Relaxed structures from a DFT study of these cases:
- the etch reaction ZnO(s) + 2 Hhfac(g) → Zn(hfac)2(g) + H2O(g) of bulk ZnO (P63mc)
- a top Zn atom (originally bonded to 3 O) carrying 2 hfac (the surface has 2 H on its O atoms) on bare wurtzite ZnO(10-10)
- a top Zn atom (originally bonded to 3 O) carrying 1 hfac (the surface has 1 H on its O atoms) on bare wurtzite ZnO(10-10)
- the reaction Zn* + 2 Hhfac(g) → Zn vacancy holding 2 H + Zn(hfac)2(g) at a top Zn atom (originally bonded to 3 O) on bare wurtzite ZnO(10-10)
- the reaction Zn(hfac)* + Hhfac(g) → Zn(hfac)2* + H* (on O) at a top Zn atom (originally bonded to 3 O) on bare wurtzite ZnO(10-10)
- the reaction Zn(hfac)2* + 2 H* (on O) → Zn vacancy holding 2 H + Zn(hfac)2(g) at a top Zn atom (originally bonded to 3 O) on bare wurtzite ZnO(10-10)

They can include metastable forms and reference structures, such as a clean host or a free molecule. Learned potentials proposed many of the starting structures, and made any amorphous part.

A slab (C10F12H4O68Zn64), relaxed in r2SCAN+rVV10 with the first 64 atoms held:
158
Lattice="12.232 0 0 -5.4269 10.9622 0 0 0 30" pbc="T T F"
O 2.527 0.332 6
O 8.643 0.332 6
O 4.228 3.072 6
O 10.344 3.072 6
O -0.187 5.813 6
O 5.929 5.813 6
O 1.514 8.554 6
O 7.63 8.554 6
Zn 0.992 1.289 6.344
Zn 7.108 1.289 6.344
Zn 2.693 4.03 6.344
Zn 8.809 4.03 6.344
Zn -1.722 6.77 6.344
Zn 4.394 6.77 6.344
Zn -0.02 9.511 6.344
Zn 6.096 9.511 6.344
Zn 3.892 1.382 6.815
Zn 10.008 1.382 6.815
Zn -0.522 4.123 6.815
Zn 5.593 4.123 6.815
Zn 1.179 6.863 6.815
Zn 7.295 6.863 6.815
Zn -3.236 9.604 6.815
Zn 2.88 9.604 6.815
O 5.562 0.35 6.964
O 11.678 0.35 6.964
O 1.147 3.091 6.964
O 7.263 3.091 6.964
O 2.848 5.832 6.964
O 8.964 5.832 6.964
O -1.566 8.572 6.964
O 4.55 8.572 6.964
O 3.349 1.715 8.765
O 9.465 1.715 8.765
O -1.066 4.455 8.765
O 5.05 4.455 8.765
O 0.635 7.196 8.765
O 6.751 7.196 8.765
O -3.779 9.936 8.765
O 2.336 9.936 8.765
Zn 6.102 0.01 8.878
Zn 12.218 0.01 8.878
Zn 1.687 2.75 8.878
Zn 7.803 2.75 8.878
Zn 3.389 5.491 8.878
Zn 9.505 5.491 8.878
Zn -1.026 8.231 8.878
Zn 5.09 8.231 8.878
Zn 3.021 0.02 9.675
Zn 9.136 0.02 9.675
Zn 4.722 2.76 9.675
Zn 10.838 2.76 9.675
Zn 0.307 5.501 9.675
Zn 6.423 5.501 9.675
Zn 2.008 8.242 9.675
Zn 8.124 8.242 9.675
O 0.285 1.722 9.758
O 6.401 1.722 9.758
O 1.986 4.463 9.758
O 8.102 4.463 9.758
O -2.428 7.203 9.758
O 3.688 7.203 9.758
O -0.727 9.944 9.758
O 5.389 9.944 9.758
O 2.495 0.338 11.554
O 8.604 0.351 11.563
Zn 0.83 1.387 11.632
Zn 6.929 1.406 11.643
O 4.217 3.081 11.565
O 10.306 3.094 11.56
Zn 2.55 4.125 11.631
Zn 8.617 4.125 11.635
O -0.216 5.845 11.566
O 5.903 5.802 11.572
Zn -1.897 6.874 11.618
Zn 4.234 6.851 11.64
O 1.483 8.561 11.565
O 7.61 8.578 11.561
Zn -0.18 9.614 11.604
Zn 5.922 9.601 11.638
Zn 10.009 1.38 12.448
Zn -0.519 4.119 12.428
Zn 1.203 6.848 12.445
Zn 2.883 9.601 12.444
O 5.563 0.318 12.549
O 11.677 0.345 12.532
Zn 3.889 1.367 12.471
O 1.144 3.1 12.518
Zn 5.588 4.102 12.528
O 8.973 5.833 12.535
Zn 7.291 6.871 12.455
O -1.583 8.592 12.513
O 4.534 8.56 12.538
Zn -3.273 9.634 12.519
O 7.269 3.083 12.569
O 2.853 5.816 12.573
O 3.381 1.69 14.314
O 6.781 7.194 14.325
Zn -1.048 8.313 14.336
Zn 6.102 0.108 14.439
O 9.458 1.734 14.357
Zn 1.733 2.755 14.426
O 5.088 4.419 14.433
O -1.064 4.473 14.352
Zn 9.444 5.409 14.411
O 0.596 7.248 14.374
O -3.714 9.913 14.422
O 2.29 9.939 14.364
Zn 7.766 2.776 14.535
Zn 3.428 5.452 14.523
Zn 5.102 8.202 14.48
Zn -5.418 10.949 14.459
Zn 0.494 5.413 14.948
Zn -1.21 2.651 14.962
Zn 2.21 8.124 14.954
Zn 3.862 10.887 14.96
Zn 6.573 5.454 15.106
O 0.344 1.704 15.237
O -2.409 7.196 15.197
O 5.408 9.924 15.238
O 6.433 1.706 15.34
Zn 4.816 2.681 15.304
O 2.006 4.435 15.308
O 3.726 7.167 15.303
Zn 8.078 8.279 15.314
Zn 2.912 0.19 15.436
O 8.127 4.462 15.361
O -0.806 10.003 15.362
H -2.235 7.271 16.161
H -0.676 9.736 16.289
O 3.806 2.083 16.936
O 7.573 7.492 17.029
O 1.859 0.029 17.099
F 4.285 4.655 17.291
O -1.871 8.435 17.401
C 2.988 2.698 17.671
C 1.311 0.926 17.792
F 11.237 1.491 18.043
F 6.301 10.346 17.97
C 1.784 2.191 18.14
C 3.416 4.096 18.154
F 2.391 4.935 18.32
F 5.24 7.598 18.318
C 7.604 7.755 18.267
C -0.069 0.566 18.386
C -2.391 8.76 18.485
F -0.787 10.501 18.599
H 1.166 2.813 18.771
C 6.342 7.264 18.996
C -3.639 8.382 19.006
F 6.381 5.92 19.075
F 4.044 3.978 19.334
C -1.503 9.662 19.369
F -0.011 0.545 19.729
H -3.864 8.642 20.029
F -0.634 8.912 20.067
F 6.229 7.744 20.24
F -2.203 10.403 20.236

A slab (C10F12H4O68Zn64), relaxed in r2SCAN+rVV10 with the first 64 atoms held:
158
Lattice="12.232 0 0 -5.4269 10.9622 0 0 0 30" pbc="T T F"
O 2.527 0.332 6
O 8.643 0.332 6
O 4.228 3.072 6
O 10.344 3.072 6
O -0.187 5.813 6
O 5.929 5.813 6
O 1.514 8.554 6
O 7.63 8.554 6
Zn 0.992 1.289 6.344
Zn 7.108 1.289 6.344
Zn 2.693 4.03 6.344
Zn 8.809 4.03 6.344
Zn -1.722 6.77 6.344
Zn 4.394 6.77 6.344
Zn -0.02 9.511 6.344
Zn 6.096 9.511 6.344
Zn 3.892 1.382 6.815
Zn 10.008 1.382 6.815
Zn -0.522 4.123 6.815
Zn 5.593 4.123 6.815
Zn 1.179 6.863 6.815
Zn 7.295 6.863 6.815
Zn -3.236 9.604 6.815
Zn 2.88 9.604 6.815
O 5.562 0.35 6.964
O 11.678 0.35 6.964
O 1.147 3.091 6.964
O 7.263 3.091 6.964
O 2.848 5.832 6.964
O 8.964 5.832 6.964
O -1.566 8.572 6.964
O 4.55 8.572 6.964
O 3.349 1.715 8.765
O 9.465 1.715 8.765
O -1.066 4.455 8.765
O 5.05 4.455 8.765
O 0.635 7.196 8.765
O 6.751 7.196 8.765
O -3.779 9.936 8.765
O 2.336 9.936 8.765
Zn 6.102 0.01 8.878
Zn 12.218 0.01 8.878
Zn 1.687 2.75 8.878
Zn 7.803 2.75 8.878
Zn 3.389 5.491 8.878
Zn 9.505 5.491 8.878
Zn -1.026 8.231 8.878
Zn 5.09 8.231 8.878
Zn 3.021 0.02 9.675
Zn 9.136 0.02 9.675
Zn 4.722 2.76 9.675
Zn 10.838 2.76 9.675
Zn 0.307 5.501 9.675
Zn 6.423 5.501 9.675
Zn 2.008 8.242 9.675
Zn 8.124 8.242 9.675
O 0.285 1.722 9.758
O 6.401 1.722 9.758
O 1.986 4.463 9.758
O 8.102 4.463 9.758
O -2.428 7.203 9.758
O 3.688 7.203 9.758
O -0.727 9.944 9.758
O 5.389 9.944 9.758
O 2.499 0.346 11.549
O 7.6 8.568 11.547
O 8.59 0.348 11.559
Zn 0.829 1.391 11.63
Zn 6.915 1.403 11.638
O 4.23 3.093 11.583
O 10.301 3.099 11.56
Zn 2.55 4.127 11.64
Zn 8.607 4.126 11.644
O -0.209 5.833 11.567
O 5.917 5.818 11.576
Zn -1.892 6.86 11.611
Zn 4.242 6.855 11.638
O 1.482 8.557 11.568
Zn -0.181 9.609 11.607
Zn 5.924 9.599 11.634
Zn 9.99 1.385 12.439
Zn -0.519 4.112 12.438
Zn 1.209 6.838 12.444
Zn 2.881 9.599 12.44
O 11.661 0.356 12.51
Zn 3.873 1.378 12.473
O 1.149 3.093 12.534
Zn 5.605 4.14 12.547
O 8.974 5.835 12.53
Zn 7.296 6.881 12.499
O -1.57 8.574 12.513
O 4.533 8.566 12.54
Zn -3.261 9.61 12.47
O 5.548 0.32 12.554
O 7.258 3.07 12.57
O 2.867 5.82 12.576
O 3.369 1.675 14.349
Zn -1.084 8.23 14.343
O -3.739 9.903 14.33
Zn 6.106 0.085 14.427
O 9.456 1.702 14.357
O -1.068 4.475 14.359
Zn 9.435 5.438 14.415
O 0.591 7.223 14.369
O 6.785 7.217 14.352
O 2.3 9.936 14.369
Zn -5.416 10.961 14.409
Zn 1.716 2.743 14.465
Zn 7.755 2.736 14.53
O 5.132 4.46 14.47
Zn 3.452 5.468 14.534
Zn 5.104 8.201 14.471
Zn 2.191 8.113 14.949
Zn -1.221 2.648 14.959
Zn 0.501 5.39 14.955
Zn 3.89 10.855 14.961
Zn 4.826 2.666 15.121
O -2.495 7.239 15.237
O 0.332 1.687 15.273
O 2.03 4.439 15.286
O 8.163 4.4 15.312
Zn 6.616 5.492 15.285
O 3.723 7.189 15.319
O -0.773 9.927 15.341
O 5.449 9.92 15.251
Zn 2.874 0.043 15.365
O 6.393 1.684 15.371
Zn 7.997 8.298 15.436
H -2.295 7.166 16.218
H -0.566 9.783 16.274
O 7.473 6.652 16.893
O -3.925 9.685 16.95
O 3.281 0.962 17.06
F 5.728 4.819 17.456
O -1.907 7.395 17.702
F 5.958 8.717 17.776
C -4.532 10.358 17.823
F 3.271 3.484 17.908
C 2.486 1.258 17.994
C 7.569 6.201 18.067
F 5.39 10.758 18.238
C 1.336 0.59 18.397
C 6.356 9.833 18.373
C 6.347 5.381 18.533
C 2.914 2.518 18.764
C -2.396 6.964 18.762
C 8.582 6.371 19.001
F 5.447 6.164 19.133
H 0.74 1.026 19.185
F 6.661 4.39 19.366
F 3.98 2.237 19.531
F 1.951 3.002 19.556
F -0.319 6.364 19.715
F 6.479 9.574 19.69
H 8.411 5.966 19.987
C -1.43 7.077 19.962
F -1.065 8.357 20.132
F -1.945 6.642 21.119

A slab (C10F12H4O68Zn64), relaxed in r2SCAN+rVV10 with the first 64 atoms held:
158
Lattice="12.232 0 0 -5.4269 10.9622 0 0 0 30" pbc="T T F"
O 2.527 0.332 6
O 8.643 0.332 6
O 4.228 3.072 6
O 10.344 3.072 6
O -0.187 5.813 6
O 5.929 5.813 6
O 1.514 8.554 6
O 7.63 8.554 6
Zn 0.992 1.289 6.344
Zn 7.108 1.289 6.344
Zn 2.693 4.03 6.344
Zn 8.809 4.03 6.344
Zn -1.722 6.77 6.344
Zn 4.394 6.77 6.344
Zn -0.02 9.511 6.344
Zn 6.096 9.511 6.344
Zn 3.892 1.382 6.815
Zn 10.008 1.382 6.815
Zn -0.522 4.123 6.815
Zn 5.593 4.123 6.815
Zn 1.179 6.863 6.815
Zn 7.295 6.863 6.815
Zn -3.236 9.604 6.815
Zn 2.88 9.604 6.815
O 5.562 0.35 6.964
O 11.678 0.35 6.964
O 1.147 3.091 6.964
O 7.263 3.091 6.964
O 2.848 5.832 6.964
O 8.964 5.832 6.964
O -1.566 8.572 6.964
O 4.55 8.572 6.964
O 3.349 1.715 8.765
O 9.465 1.715 8.765
O -1.066 4.455 8.765
O 5.05 4.455 8.765
O 0.635 7.196 8.765
O 6.751 7.196 8.765
O -3.779 9.936 8.765
O 2.336 9.936 8.765
Zn 6.102 0.01 8.878
Zn 12.218 0.01 8.878
Zn 1.687 2.75 8.878
Zn 7.803 2.75 8.878
Zn 3.389 5.491 8.878
Zn 9.505 5.491 8.878
Zn -1.026 8.231 8.878
Zn 5.09 8.231 8.878
Zn 3.021 0.02 9.675
Zn 9.136 0.02 9.675
Zn 4.722 2.76 9.675
Zn 10.838 2.76 9.675
Zn 0.307 5.501 9.675
Zn 6.423 5.501 9.675
Zn 2.008 8.242 9.675
Zn 8.124 8.242 9.675
O 0.285 1.722 9.758
O 6.401 1.722 9.758
O 1.986 4.463 9.758
O 8.102 4.463 9.758
O -2.428 7.203 9.758
O 3.688 7.203 9.758
O -0.727 9.944 9.758
O 5.389 9.944 9.758
O 5.901 5.826 11.547
O 7.601 8.571 11.546
O 2.515 0.338 11.577
O 8.599 0.369 11.559
Zn 0.843 1.379 11.638
Zn 6.91 1.402 11.641
O 4.207 3.051 11.585
O 10.325 3.095 11.568
Zn 2.536 4.1 11.638
Zn 8.644 4.116 11.606
O -0.219 5.816 11.567
Zn -1.882 6.874 11.611
Zn 4.224 6.859 11.628
O 1.467 8.576 11.559
Zn -0.205 9.641 11.645
Zn 5.936 9.618 11.633
Zn 10.005 1.381 12.443
Zn -0.488 4.1 12.447
Zn 1.184 6.861 12.436
Zn 2.863 9.617 12.439
O 11.667 0.362 12.537
Zn 5.59 4.133 12.467
O 2.837 5.817 12.526
O 8.955 5.821 12.507
Zn 7.278 6.877 12.464
O -1.569 8.551 12.535
O 4.528 8.577 12.5
Zn -3.252 9.59 12.498
O 5.569 0.355 12.576
Zn 3.875 1.36 12.56
O 1.162 3.068 12.583
O 7.281 3.105 12.559
O 5.099 4.457 14.337
Zn 9.471 5.525 14.336
O 6.804 7.179 14.321
O -3.783 9.901 14.346
O 9.443 1.76 14.372
Zn 7.728 2.723 14.441
O -1.106 4.483 14.374
Zn 3.406 5.46 14.448
O 0.621 7.187 14.359
Zn 5.11 8.215 14.396
Zn -1.006 8.313 14.421
O 2.336 9.956 14.356
Zn 0.018 0.01 14.466
Zn 6.083 0.062 14.539
O 3.382 1.635 14.49
Zn 1.735 2.696 14.544
Zn -1.198 2.653 14.952
Zn 0.504 5.373 14.954
Zn 2.189 8.142 14.954
Zn 3.894 10.887 14.959
Zn 4.846 2.724 15.134
O -2.482 7.229 15.224
O 3.738 7.171 15.249
O 5.426 9.904 15.232
O 0.311 1.692 15.327
O 2.038 4.428 15.296
O -0.649 9.913 15.325
Zn -2.317 10.802 15.299
O 6.422 1.751 15.377
O 8.077 4.527 15.358
Zn 6.32 5.642 15.37
Zn 8.009 8.326 15.432
H -2.379 7.069 16.203
H 8.324 4.433 16.289
O 6.807 7.478 16.935
O -3.016 9.445 16.858
O 5.537 4.908 17.025
F 3.052 0.847 17.575
O -2.712 6.543 17.679
C 5.903 7.748 17.771
F 6.666 10.02 17.762
C 4.85 5.532 17.877
F 3.614 3.502 17.982
C -2.787 9.523 18.096
F 4.556 9.682 18.131
C 4.97 6.854 18.292
C 5.793 9.187 18.319
F 2.541 5.338 18.41
C 3.723 4.712 18.535
C -2.517 10.95 18.616
C -2.845 7.134 18.764
H 4.265 7.222 19.024
C -2.791 8.513 19.046
F 4.03 0.052 19.34
F 1.902 0.438 19.368
F 6.019 9.182 19.647
F 3.956 4.549 19.847
F 7.925 5.592 19.771
C 9.124 6.18 19.949
F -2.184 5.212 19.993
H -2.735 8.81 20.083
F -3.126 6.787 21.142

A slab (C10F12H4O68Zn64), relaxed in r2SCAN+rVV10 with the first 64 atoms held:
158
Lattice="12.232 0 0 -5.4269 10.9622 0 0 0 30" pbc="T T F"
O 2.527 0.332 6
O 8.643 0.332 6
O 4.228 3.072 6
O 10.344 3.072 6
O -0.187 5.813 6
O 5.929 5.813 6
O 1.514 8.554 6
O 7.63 8.554 6
Zn 0.992 1.289 6.344
Zn 7.108 1.289 6.344
Zn 2.693 4.03 6.344
Zn 8.809 4.03 6.344
Zn -1.722 6.77 6.344
Zn 4.394 6.77 6.344
Zn -0.02 9.511 6.344
Zn 6.096 9.511 6.344
Zn 3.892 1.382 6.815
Zn 10.008 1.382 6.815
Zn -0.522 4.123 6.815
Zn 5.593 4.123 6.815
Zn 1.179 6.863 6.815
Zn 7.295 6.863 6.815
Zn -3.236 9.604 6.815
Zn 2.88 9.604 6.815
O 5.562 0.35 6.964
O 11.678 0.35 6.964
O 1.147 3.091 6.964
O 7.263 3.091 6.964
O 2.848 5.832 6.964
O 8.964 5.832 6.964
O -1.566 8.572 6.964
O 4.55 8.572 6.964
O 3.349 1.715 8.765
O 9.465 1.715 8.765
O -1.066 4.455 8.765
O 5.05 4.455 8.765
O 0.635 7.196 8.765
O 6.751 7.196 8.765
O -3.779 9.936 8.765
O 2.336 9.936 8.765
Zn 6.102 0.01 8.878
Zn 12.218 0.01 8.878
Zn 1.687 2.75 8.878
Zn 7.803 2.75 8.878
Zn 3.389 5.491 8.878
Zn 9.505 5.491 8.878
Zn -1.026 8.231 8.878
Zn 5.09 8.231 8.878
Zn 3.021 0.02 9.675
Zn 9.136 0.02 9.675
Zn 4.722 2.76 9.675
Zn 10.838 2.76 9.675
Zn 0.307 5.501 9.675
Zn 6.423 5.501 9.675
Zn 2.008 8.242 9.675
Zn 8.124 8.242 9.675
O 0.285 1.722 9.758
O 6.401 1.722 9.758
O 1.986 4.463 9.758
O 8.102 4.463 9.758
O -2.428 7.203 9.758
O 3.688 7.203 9.758
O -0.727 9.944 9.758
O 5.389 9.944 9.758
O 2.485 0.335 11.547
O 8.608 0.348 11.569
Zn 0.822 1.39 11.637
Zn 6.941 1.417 11.637
O 4.216 3.084 11.557
O 10.316 3.099 11.563
Zn 2.541 4.122 11.633
Zn 8.618 4.11 11.624
O -0.215 5.837 11.569
O 5.911 5.806 11.591
Zn 4.231 6.846 11.641
Zn -1.888 6.87 11.611
O 1.494 8.53 11.581
O 7.605 8.571 11.563
Zn -0.147 9.613 11.586
Zn 5.927 9.608 11.636
Zn 2.896 9.585 12.432
O 5.561 0.33 12.526
O 11.675 0.344 12.545
Zn 3.874 1.371 12.45
Zn 10.014 1.392 12.453
O 1.145 3.094 12.523
Zn -0.51 4.129 12.477
Zn 5.575 4.101 12.528
O 8.955 5.832 12.493
Zn 1.194 6.808 12.497
Zn 7.286 6.884 12.488
O -1.567 8.606 12.469
O 4.554 8.553 12.547
Zn -3.266 9.625 12.504
O 7.267 3.087 12.586
O 2.864 5.807 12.572
O 3.347 1.714 14.283
Zn 9.447 5.366 14.331
Zn -0.956 8.328 14.26
Zn 6.145 0.132 14.385
O 9.474 1.732 14.369
Zn 1.703 2.813 14.449
O -1.07 4.429 14.373
O 5.026 4.392 14.437
O 0.62 7.214 14.413
O 6.82 7.205 14.404
O -3.712 9.884 14.401
O 2.304 9.926 14.358
Zn 3.351 5.439 14.537
Zn 5.121 8.207 14.484
Zn -5.405 10.931 14.464
Zn 7.794 2.786 14.552
Zn 2.234 8.098 14.937
Zn 3.877 10.879 14.941
Zn -1.163 2.608 15.003
O -2.362 7.213 15.033
Zn 6.507 5.421 15.059
O 0.404 1.655 15.287
O 6.448 1.708 15.344
Zn 4.798 2.629 15.266
O 1.921 4.484 15.338
Zn 0.325 5.46 15.318
O 3.757 7.151 15.303
Zn -4.068 8.248 15.35
O 5.417 9.921 15.265
O -0.777 10.012 15.316
Zn 2.891 0.192 15.382
O 8.109 4.504 15.352
H -2.03 7.008 15.93
H -0.518 9.862 16.233
O 3.831 1.692 16.873
O -0.986 6.047 16.931
O -3.412 10.545 17.079
O -3.669 7.571 17.241
F 10.502 2.969 17.346
F 6.088 6.431 17.263
F 4.275 4.21 17.451
F 0.215 3.872 17.686
C -1.668 5.318 17.705
C 3.158 2.154 17.836
C 8.372 6.515 17.884
C 1.579 0.309 18.005
C -1.061 3.943 18.046
F 6.481 9.851 18.023
C 9.29 5.515 18.231
C 6.915 6.301 18.343
C 2.075 1.539 18.447
C 3.661 3.487 18.406
H 8.911 4.713 18.846
C -5.051 10.693 18.773
F 2.695 4.237 18.937
F 6.679 5.103 18.876
F 11.779 0.701 19.199
F 6.554 7.231 19.224
H 1.574 2.043 19.259
F -1.165 3.629 19.335
F 4.567 3.242 19.369
F -4.616 10.028 19.862
